Relaxed crystal structures

AlOSCl5 (P21/m), relaxed in r2SCAN+D4:
{"group": "P2_1/m", "cell": {"a": 8.544, "b": 7.083, "c": 7.973, "beta": 102.33}, "sites": [["Al", "2e", 0.2827, 0.25, 0.9057], ["O", "2e", 0.3206, 0.25, 0.1468], ["S", "2e", 0.2016, 0.25, 0.2595], ["Cl", "2e", 0.5123, 0.25, 0.8504], ["Cl", "4f", 0.1473, 0.4985, 0.8358], ["Cl", "4f", 0.2698, 0.4682, 0.4218]]}
